Relaxed structures: Cmcm CaPtO3(010) on C2221 Y3TaO7(110)

2 cells of CaPtO3(010) on 1 of Y3TaO7(110), with [100] along [1-10]; the film is strained by +2.2% and +0.9% in the plane and −1.4% along its normal. The learned potential PET-MAD placed the film on the substrate, for up to three pairs of terminations. DFT then relaxed up to 6 Å on each side of the interface, with the rest of the substrate held and the rest of the film rigid, and the same atoms of each slab alone.

The interface (20 Ca, 102 O, 20 Pt, 6 Ta and 18 Y atoms), relaxed in r2SCAN+rVV10:
166
Lattice="6.424 0 0 0 7.4245 0 0 0 57.6" pbc="T T F"
O 3.732 2.911 6.594
O 6.274 3.998 7.768
O 6.212 7.154 7.754
O 3.835 5.577 7.862
O 2.575 0.383 8.033
Ta 4.356 3.655 8.065
Y 0.972 1.955 8.203
Y 1.386 5.593 8.205
Ta 4.405 7.366 8.391
O 5.034 1.823 8.736
O 2.386 3.604 8.815
O 4.414 7.16 10.235
O 1.075 1.746 10.331
O 4.543 3.871 10.268
O 1.115 5.653 10.387
Y 5.363 1.853 11.055
Y 2.407 3.727 11.055
Y 2.109 0 11.51
Y 5.491 5.468 11.463
O 3.306 1.867 12.08
O 3.402 5.568 12.134
O 6.317 0.188 12.339
O 6.19 3.405 12.435
O 1.991 7.236 13.833
O 5.908 5.568 13.919
O 1.942 4.02 13.984
Ta 0.054 0 14.333
Y 3.046 1.91 14.325
Ta 0.062 3.712 14.321
Y 3.494 5.622 14.33
O 4.599 0.308 14.671
O 0.632 1.856 14.736
O 4.549 3.524 14.821
O 0.35 7.117 16.219
O 0.224 3.9 16.315
O 3.138 1.856 16.52
O 3.221 5.568 16.579
Y 1.034 1.802 17.151
Y 4.434 3.712 17.203
Y 4.208 0 17.521
Y 1.185 5.515 17.573
O 5.422 1.856 18.146
O 5.505 5.568 18.205
O 1.995 0.188 18.409
O 1.869 3.405 18.505
O 1.543 5.559 19.934
O 4.112 3.964 20.014
O 4.068 7.174 20
Ta 2.104 0.048 20.397
Y 5.048 1.838 20.411
Ta 2.231 3.735 20.376
Y 5.674 5.585 20.386
O 0.232 0.361 20.65
O 2.707 1.861 20.741
O 0.269 3.347 20.875
O 2.198 6.953 22.249
O 2.426 4.198 22.298
O 5.613 5.644 22.618
Y 0.473 3.212 23.073
O 5.263 1.608 23.225
Y 3.604 5.791 23.318
Y 0.441 7.271 23.753
O 1.713 1.695 23.913
O 0.624 4.655 24.702
Y 3.652 1.786 24.784
O 3.835 4.159 24.789
O 2.31 6.681 25.194
O 5.333 6.813 25.44
Pt 2.231 4.76 25.885
Pt 5.422 4.791 25.882
O 5.358 2.787 26.418
O 2.33 2.791 26.539
O 0.621 5.245 27.066
O 3.831 5.151 27.11
Ca 0.612 3.01 27.915
Ca 2.23 6.648 28.036
Ca 5.434 6.689 27.991
Ca 3.858 3.072 28.128
O 2.226 1.452 29.165
O 5.442 1.461 29.164
O 2.222 4.53 29.24
O 5.449 4.535 29.238
O 0.616 6.731 29.638
O 3.838 6.731 29.644
Pt 0.622 1.158 30.436
Pt 3.833 1.153 30.441
Pt 0.622 4.868 30.455
Pt 3.835 4.875 30.46
O 0.622 3.02 31.238
O 3.834 3.02 31.238
O 2.227 0.849 31.697
O 5.439 0.849 31.697
O 2.228 5.191 31.697
O 5.44 5.191 31.697
Ca 2.227 3.02 32.872
Ca 5.439 3.02 32.872
Ca 0.621 6.732 32.866
Ca 3.833 6.732 32.866
O 0.621 1.479 34.041
O 3.833 1.479 34.041
O 0.622 4.559 34.041
O 3.834 4.559 34.041
O 2.228 6.732 34.501
O 5.44 6.732 34.501
Pt 2.227 1.164 35.297
Pt 5.439 1.164 35.297
Pt 2.228 4.876 35.296
Pt 5.441 4.876 35.296
O 2.228 3.02 36.092
O 5.44 3.02 36.092
O 0.621 0.849 36.552
O 3.833 0.849 36.552
O 0.622 5.191 36.551
O 3.834 5.191 36.551
Ca 0.621 3.02 37.727
Ca 3.833 3.02 37.727
Ca 2.227 6.732 37.721
Ca 5.439 6.732 37.721
O 2.227 1.479 38.895
O 5.439 1.479 38.895
O 2.228 4.559 38.895
O 5.44 4.559 38.895
O 0.622 6.732 39.355
O 3.834 6.732 39.355
Pt 0.621 1.164 40.152
Pt 3.833 1.164 40.152
Pt 0.623 4.876 40.15
Pt 3.835 4.876 40.15
O 0.622 3.02 40.947
O 3.834 3.02 40.947
O 2.227 0.849 41.406
O 5.439 0.849 41.406
O 2.228 5.191 41.406
O 5.44 5.191 41.406
Ca 2.227 3.02 42.581
Ca 5.439 3.02 42.581
Ca 0.621 6.732 42.575
Ca 3.833 6.732 42.575
O 0.621 1.479 43.75
O 3.833 1.479 43.75
O 0.622 4.559 43.75
O 3.834 4.559 43.75
O 2.228 6.732 44.21
O 5.44 6.732 44.21
Pt 2.227 1.155 44.974
Pt 5.439 1.155 44.974
Pt 2.229 4.877 45.021
Pt 5.441 4.877 45.021
O 2.224 3.014 45.788
O 5.436 3.014 45.788
O 0.622 0.811 46.203
O 3.834 0.811 46.203
O 0.623 5.156 46.317
O 3.835 5.156 46.317
Ca 0.619 2.849 47.355
Ca 3.831 2.849 47.355
Ca 2.23 6.857 47.432
Ca 5.442 6.857 47.432
O 2.222 1.65 48.608
O 5.434 1.65 48.608
O 0.626 6.786 48.933
O 3.838 6.786 48.933
Pt 0.612 1.076 49.862
Pt 3.824 1.076 49.862
O 2.22 0.923 50.992
O 5.432 0.923 50.992

The strained slab of Cmcm CaPtO3(010) alone (20 Ca, 60 O and 20 Pt atoms), relaxed in r2SCAN+rVV10:
100
Lattice="6.424 0 0 0 7.4245 0 0 0 40.32" pbc="T T F"
O 0.596 4.613 6.893
O 3.808 4.613 6.892
Pt 2.199 4.807 8.028
Pt 5.411 4.807 8.028
O 2.208 3.111 8.972
O 5.42 3.111 8.972
O 0.596 5.342 9.309
O 3.808 5.342 9.309
Ca 0.601 3.131 10.434
Ca 3.813 3.131 10.434
Ca 2.203 6.521 10.493
Ca 5.415 6.521 10.493
O 2.204 1.434 11.57
O 5.416 1.434 11.57
O 2.204 4.505 11.691
O 5.416 4.505 11.691
O 0.597 6.71 12.092
O 3.809 6.71 12.092
Pt 0.597 1.144 12.859
Pt 3.809 1.144 12.859
Pt 0.598 4.852 12.909
Pt 3.81 4.852 12.909
O 0.598 3.004 13.674
O 3.81 3.004 13.674
O 2.203 0.832 14.133
O 5.415 0.832 14.133
O 2.205 5.174 14.133
O 5.417 5.174 14.133
Ca 2.204 3.003 15.309
Ca 5.416 3.003 15.309
Ca 0.598 6.715 15.303
Ca 3.81 6.715 15.303
O 0.597 1.463 16.477
O 3.809 1.463 16.477
O 0.599 4.543 16.477
O 3.811 4.543 16.477
O 2.204 6.716 16.937
O 5.416 6.716 16.937
Pt 2.203 1.147 17.733
Pt 5.415 1.147 17.733
Pt 2.205 4.859 17.732
Pt 5.417 4.859 17.732
O 2.204 3.004 18.528
O 5.416 3.004 18.528
O 0.597 0.832 18.988
O 3.809 0.832 18.988
O 0.599 5.174 18.988
O 3.811 5.174 18.988
Ca 0.598 3.003 20.163
Ca 3.81 3.003 20.163
Ca 2.204 6.715 20.157
Ca 5.416 6.715 20.157
O 2.203 1.463 21.332
O 5.415 1.463 21.332
O 2.205 4.543 21.332
O 5.417 4.543 21.332
O 0.598 6.716 21.792
O 3.81 6.716 21.792
Pt 0.597 1.147 22.588
Pt 3.809 1.147 22.588
Pt 0.599 4.859 22.587
Pt 3.811 4.859 22.587
O 0.598 3.004 23.383
O 3.81 3.004 23.383
O 2.203 0.832 23.843
O 5.415 0.832 23.843
O 2.205 5.174 23.842
O 5.417 5.174 23.842
Ca 2.204 3.003 25.018
Ca 5.416 3.003 25.018
Ca 0.598 6.715 25.012
Ca 3.81 6.715 25.012
O 0.597 1.463 26.186
O 3.809 1.463 26.186
O 0.599 4.543 26.186
O 3.811 4.543 26.186
O 2.204 6.716 26.646
O 5.416 6.716 26.646
Pt 2.203 1.138 27.411
Pt 5.415 1.138 27.411
Pt 2.205 4.861 27.457
Pt 5.417 4.861 27.457
O 2.2 2.997 28.224
O 5.412 2.997 28.224
O 0.598 0.795 28.639
O 3.81 0.795 28.639
O 0.6 5.14 28.753
O 3.812 5.14 28.753
Ca 0.595 2.832 29.792
Ca 3.807 2.832 29.792
Ca 2.207 6.841 29.868
Ca 5.419 6.841 29.868
O 2.199 1.633 31.045
O 5.411 1.633 31.045
O 0.602 6.77 31.37
O 3.814 6.77 31.37
Pt 0.588 1.06 32.299
Pt 3.8 1.06 32.299
O 2.196 0.907 33.429
O 5.408 0.907 33.429

The interface (20 Ca, 102 O, 20 Pt, 6 Ta and 18 Y atoms), relaxed in r2SCAN+rVV10:
166
Lattice="6.424 0 0 0 7.4245 0 0 0 57.6" pbc="T T F"
O 3.732 2.911 7.25
O 6.274 3.998 8.423
O 6.212 7.154 8.409
O 3.835 5.577 8.518
O 2.575 0.383 8.688
Ta 4.356 3.655 8.721
Y 0.972 1.955 8.858
Y 1.386 5.593 8.861
Ta 4.405 7.366 9.046
O 5.034 1.823 9.392
O 2.386 3.604 9.47
O 4.543 3.871 10.924
O 4.414 7.16 10.89
O 1.075 1.746 10.987
O 1.115 5.653 11.043
Y 5.363 1.853 11.71
Y 2.407 3.727 11.711
Y 5.491 5.468 12.119
Y 2.109 0 12.165
O 3.306 1.867 12.736
O 3.402 5.568 12.79
O 6.317 0.188 12.995
O 6.19 3.405 13.091
O 1.991 7.236 14.488
O 1.942 4.02 14.639
O 5.908 5.568 14.574
Ta 0.054 0 14.989
Y 3.046 1.91 14.98
Ta 0.062 3.712 14.976
Y 3.494 5.622 14.985
O 4.599 0.308 15.326
O 0.632 1.856 15.391
O 4.549 3.524 15.477
O 0.35 7.117 16.875
O 0.224 3.9 16.971
O 3.138 1.856 17.175
O 3.221 5.568 17.234
Y 1.034 1.802 17.807
Y 4.434 3.712 17.859
Y 4.208 0 18.177
Y 1.185 5.515 18.229
O 5.422 1.856 18.801
O 5.505 5.568 18.86
O 1.995 0.188 19.065
O 1.869 3.405 19.161
O 4.087 3.976 20.637
O 4.096 7.195 20.588
O 1.61 5.552 20.651
Ta 2.191 7.384 21.035
Y 5.182 1.925 21.058
Ta 2.224 3.698 21.062
Y 5.588 5.565 21.054
O 0.271 0.3 21.43
O 2.784 1.826 21.357
O 0.281 3.492 21.529
O 2.414 3.776 23.044
O 2.313 7.206 22.958
O 5.553 5.594 23.229
O 5.211 1.939 23.335
Y 3.104 1.669 23.744
Y 0.191 7.371 23.827
Y 0.36 3.865 23.859
O 1.055 1.899 24.912
O 1.144 5.71 25.076
O 3.737 0.587 25.53
Y 2.91 5.972 26.139
Ca 5.472 1.713 26.626
Ca 2.262 1.91 26.848
O 5.45 4.044 27.573
O 2.358 4.168 27.571
O 5.469 7.127 27.752
O 2.227 7.18 27.769
O 0.587 1.918 28.201
O 3.959 1.941 28.216
Pt 0.654 3.837 28.843
Pt 3.912 3.827 28.886
Pt 0.624 0.039 28.98
Pt 3.886 0.061 28.975
O 0.656 5.634 29.717
O 3.878 5.646 29.724
O 2.258 3.499 30.12
O 5.521 3.489 30.107
O 2.259 0.411 30.219
O 5.465 0.384 30.206
Ca 0.674 1.964 31.312
Ca 3.863 1.957 31.324
Ca 2.266 5.649 31.337
Ca 5.482 5.641 31.358
O 0.662 4.118 32.493
O 3.874 4.118 32.493
O 0.664 7.198 32.493
O 3.876 7.198 32.493
O 2.269 1.946 32.953
O 5.481 1.946 32.953
Pt 2.27 0.09 33.748
Pt 5.482 0.09 33.748
Pt 2.268 3.803 33.749
Pt 5.48 3.803 33.749
O 2.269 5.659 34.544
O 5.481 5.659 34.544
O 0.664 0.405 35.004
O 3.876 0.405 35.004
O 0.662 3.487 35.004
O 3.874 3.487 35.004
Ca 2.269 1.946 36.173
Ca 5.481 1.946 36.173
Ca 0.662 5.659 36.179
Ca 3.874 5.659 36.179
O 2.268 4.118 37.348
O 5.48 4.118 37.348
O 2.269 7.198 37.348
O 5.482 7.198 37.348
O 0.663 1.946 37.808
O 3.875 1.946 37.808
Pt 0.664 0.09 38.603
Pt 3.876 0.09 38.603
Pt 0.662 3.803 38.604
Pt 3.874 3.803 38.604
O 0.663 5.659 39.399
O 3.875 5.659 39.399
O 2.269 0.405 39.858
O 5.482 0.405 39.858
O 2.268 3.487 39.859
O 5.48 3.487 39.859
Ca 0.663 1.946 41.028
Ca 3.875 1.946 41.028
Ca 2.268 5.659 41.034
Ca 5.481 5.659 41.034
O 0.662 4.118 42.202
O 3.874 4.118 42.202
O 0.664 7.198 42.202
O 3.876 7.198 42.202
O 2.269 1.946 42.662
O 5.481 1.946 42.662
Pt 2.27 0.09 43.457
Pt 5.482 0.09 43.457
Pt 2.268 3.803 43.459
Pt 5.48 3.803 43.459
O 2.269 5.659 44.253
O 5.481 5.659 44.253
O 0.664 0.405 44.713
O 3.876 0.405 44.713
O 0.662 3.487 44.713
O 3.874 3.487 44.713
Ca 2.27 1.946 45.871
Ca 5.482 1.946 45.871
Ca 0.663 5.658 45.896
Ca 3.875 5.658 45.896
O 2.27 4.081 47.055
O 5.482 4.081 47.055
O 2.271 7.235 47.057
O 5.483 7.235 47.057
O 0.662 1.946 47.519
O 3.874 1.946 47.519
Pt 0.666 0.144 48.315
Pt 3.877 0.144 48.315
Pt 0.664 3.75 48.314
Pt 3.876 3.75 48.314
O 0.659 5.658 49.013
O 3.871 5.658 49.013
O 2.272 0.359 49.574
O 5.484 0.359 49.574
O 2.27 3.533 49.572
O 5.482 3.533 49.572
Ca 2.264 5.659 50.366
Ca 5.476 5.659 50.366

The strained slab of Cmcm CaPtO3(010) alone (20 Ca, 60 O and 20 Pt atoms), relaxed in r2SCAN+rVV10:
100
Lattice="6.424 0 0 0 7.4245 0 0 0 38.4" pbc="T T F"
Ca 2.279 1.927 7.465
Ca 5.491 1.927 7.465
O 2.279 4.057 8.243
O 5.491 4.057 8.243
O 2.279 7.221 8.244
O 5.491 7.221 8.244
O 0.673 1.927 8.805
O 3.885 1.927 8.805
Pt 0.673 0.019 9.502
Pt 3.885 0.019 9.502
Pt 0.673 3.834 9.502
Pt 3.885 3.834 9.502
O 0.674 5.639 10.302
O 3.886 5.639 10.302
O 2.279 0.357 10.758
O 5.491 0.357 10.758
O 2.279 3.496 10.758
O 5.491 3.496 10.758
Ca 0.673 1.927 11.911
Ca 3.885 1.927 11.911
Ca 2.279 5.639 11.943
Ca 5.491 5.639 11.943
O 0.672 4.098 13.091
O 3.884 4.098 13.091
O 0.674 7.179 13.091
O 3.886 7.179 13.091
O 2.279 1.927 13.551
O 5.491 1.927 13.551
Pt 2.28 0.071 14.345
Pt 5.492 0.071 14.345
Pt 2.278 3.783 14.347
Pt 5.49 3.783 14.347
O 2.279 5.639 15.142
O 5.491 5.639 15.142
O 0.674 0.386 15.601
O 3.886 0.386 15.601
O 0.673 3.468 15.601
O 3.885 3.468 15.601
Ca 2.279 1.927 16.77
Ca 5.491 1.927 16.77
Ca 0.673 5.639 16.777
Ca 3.885 5.639 16.777
O 2.278 4.098 17.945
O 5.49 4.098 17.945
O 2.28 7.179 17.945
O 5.492 7.179 17.945
O 0.673 1.927 18.405
O 3.885 1.927 18.405
Pt 0.674 0.071 19.2
Pt 3.886 0.071 19.2
Pt 0.672 3.783 19.201
Pt 3.884 3.783 19.201
O 0.673 5.639 19.996
O 3.885 5.639 19.996
O 2.28 0.386 20.456
O 5.492 0.386 20.456
O 2.279 3.468 20.456
O 5.491 3.468 20.456
Ca 0.673 1.927 21.625
Ca 3.885 1.927 21.625
Ca 2.279 5.639 21.631
Ca 5.491 5.639 21.631
O 0.672 4.098 22.8
O 3.884 4.098 22.8
O 0.674 7.179 22.8
O 3.886 7.179 22.8
O 2.279 1.927 23.26
O 5.491 1.927 23.26
Pt 2.28 0.071 24.055
Pt 5.492 0.071 24.055
Pt 2.278 3.783 24.056
Pt 5.49 3.783 24.056
O 2.279 5.639 24.851
O 5.491 5.639 24.851
O 0.674 0.386 25.31
O 3.886 0.386 25.31
O 0.673 3.468 25.31
O 3.885 3.468 25.31
Ca 2.28 1.927 26.468
Ca 5.492 1.927 26.468
Ca 0.673 5.639 26.494
Ca 3.885 5.639 26.494
O 2.28 4.062 27.652
O 5.492 4.062 27.652
O 2.282 7.216 27.654
O 5.494 7.216 27.654
O 0.673 1.927 28.117
O 3.885 1.927 28.117
Pt 0.676 0.125 28.912
Pt 3.888 0.125 28.912
Pt 0.675 3.731 28.912
Pt 3.887 3.731 28.912
O 0.669 5.639 29.611
O 3.881 5.639 29.611
O 2.282 0.339 30.171
O 5.494 0.339 30.171
O 2.281 3.514 30.17
O 5.493 3.514 30.17
Ca 2.275 5.64 30.963
Ca 5.487 5.64 30.963

The interface (20 Ca, 102 O, 20 Pt, 6 Ta and 18 Y atoms), relaxed in r2SCAN+rVV10:
166
Lattice="6.424 0 0 0 7.4245 0 0 0 57.6" pbc="T T F"
O 2.3 3.737 6.651
O 5.466 1.874 6.799
O 5.433 5.501 7.007
Y 3.35 1.954 7.359
Y 0.265 3.684 7.506
Y 3.425 5.281 7.769
Y 6.245 7.416 7.847
O 1.305 1.722 8.419
O 1.406 5.785 8.388
O 4.07 0.171 8.627
O 4.047 3.376 8.783
O 6.279 3.981 10.165
O 3.817 5.548 10.236
O 6.242 7.205 10.161
Y 0.97 1.871 10.603
Y 1.382 5.624 10.587
Ta 4.317 7.417 10.631
Ta 4.402 3.713 10.655
O 4.941 1.852 11.041
O 2.455 0.242 11.077
O 2.455 3.516 11.124
O 4.671 7.117 12.515
O 4.545 3.9 12.611
O 1.036 1.856 12.815
O 1.118 5.568 12.874
Y 5.355 1.802 13.447
Y 2.332 3.712 13.499
Y 2.106 0 13.816
Y 5.507 5.515 13.869
O 3.32 1.856 14.441
O 3.402 5.568 14.5
O 6.317 0.188 14.705
O 6.19 3.405 14.801
O 1.991 7.236 16.198
O 1.942 4.02 16.349
O 5.908 5.568 16.284
Ta 0.054 0 16.699
Y 3.046 1.91 16.69
Ta 0.062 3.712 16.687
Y 3.494 5.622 16.695
O 4.599 0.308 17.036
O 0.632 1.856 17.101
O 4.549 3.524 17.187
O 0.35 7.117 18.585
O 0.224 3.9 18.681
O 3.126 1.79 18.875
O 3.221 5.594 18.929
Y 1.028 1.797 19.526
Y 4.382 3.705 19.611
Y 4.197 0.007 19.863
Y 1.202 5.537 19.907
O 5.501 5.541 20.519
O 5.413 1.84 20.556
O 2.07 3.464 20.685
O 1.958 0.215 20.885
O 4.174 7.257 22.153
O 4.072 3.926 22.307
O 1.581 5.533 22.264
Ta 2.148 3.629 22.581
Y 5.6 5.59 22.637
Y 5.11 1.849 22.747
O 0.306 3.276 22.795
Ta 2.224 7.369 22.878
O 2.735 1.828 23.169
O 0.344 0.176 23.378
O 3.065 6.696 24.483
O 1.971 4.271 24.637
O 5.163 4.461 24.578
Pt 0.345 4.975 25.64
Pt 3.528 5.035 25.596
O 0.348 3.266 26.531
O 3.674 3.321 26.582
O 5.195 5.766 26.721
O 1.941 5.612 26.83
Ca 2.025 3.382 27.939
Ca 5.199 3.372 28.034
Ca 0.368 6.851 28.018
Ca 3.572 6.856 27.952
O 0.372 1.71 29.105
O 3.581 1.717 29.113
O 0.369 4.81 29.199
O 3.586 4.816 29.197
O 1.988 6.997 29.602
O 5.17 6.995 29.6
Pt 1.977 1.426 30.386
Pt 5.186 1.422 30.387
Pt 1.978 5.142 30.42
Pt 5.187 5.145 30.425
O 1.976 3.288 31.194
O 5.188 3.288 31.194
O 0.369 1.117 31.654
O 3.581 1.117 31.654
O 0.371 5.459 31.653
O 3.583 5.459 31.653
Ca 0.37 3.288 32.829
Ca 3.582 3.288 32.829
Ca 1.976 7 32.823
Ca 5.188 7 32.823
O 1.975 1.747 33.997
O 5.187 1.747 33.997
O 1.977 4.828 33.997
O 5.189 4.828 33.997
O 0.37 7.001 34.457
O 3.582 7.001 34.457
Pt 0.369 1.432 35.254
Pt 3.581 1.432 35.254
Pt 0.371 5.144 35.252
Pt 3.583 5.144 35.252
O 0.37 3.288 36.048
O 3.582 3.288 36.048
O 1.975 1.117 36.508
O 5.187 1.117 36.508
O 1.977 5.459 36.508
O 5.189 5.459 36.508
Ca 1.976 3.288 37.683
Ca 5.188 3.288 37.683
Ca 0.37 7 37.677
Ca 3.582 7 37.677
O 0.369 1.747 38.852
O 3.581 1.747 38.852
O 0.371 4.828 38.852
O 3.583 4.828 38.852
O 1.976 7.001 39.312
O 5.188 7.001 39.312
Pt 1.975 1.432 40.108
Pt 5.187 1.432 40.108
Pt 1.977 5.144 40.107
Pt 5.189 5.144 40.107
O 1.976 3.288 40.903
O 5.188 3.288 40.903
O 0.369 1.117 41.363
O 3.581 1.117 41.363
O 0.371 5.459 41.362
O 3.583 5.459 41.362
Ca 0.37 3.288 42.538
Ca 3.582 3.288 42.538
Ca 1.976 7 42.532
Ca 5.188 7 42.532
O 1.975 1.747 43.706
O 5.187 1.747 43.706
O 1.977 4.828 43.706
O 5.189 4.828 43.706
O 0.37 7.001 44.166
O 3.582 7.001 44.166
Pt 0.369 1.423 44.931
Pt 3.581 1.423 44.931
Pt 0.371 5.146 44.977
Pt 3.583 5.146 44.977
O 0.366 3.282 45.744
O 3.578 3.282 45.744
O 1.976 1.079 46.159
O 5.188 1.079 46.159
O 1.978 5.425 46.273
O 5.19 5.425 46.273
Ca 1.973 3.117 47.312
Ca 5.185 3.117 47.312
Ca 0.373 7.126 47.388
Ca 3.585 7.126 47.388
O 0.365 1.918 48.565
O 3.577 1.918 48.565
O 1.98 7.055 48.89
O 5.192 7.055 48.89
Pt 1.966 1.345 49.819
Pt 5.178 1.345 49.819
O 0.362 1.192 50.949
O 3.574 1.192 50.949
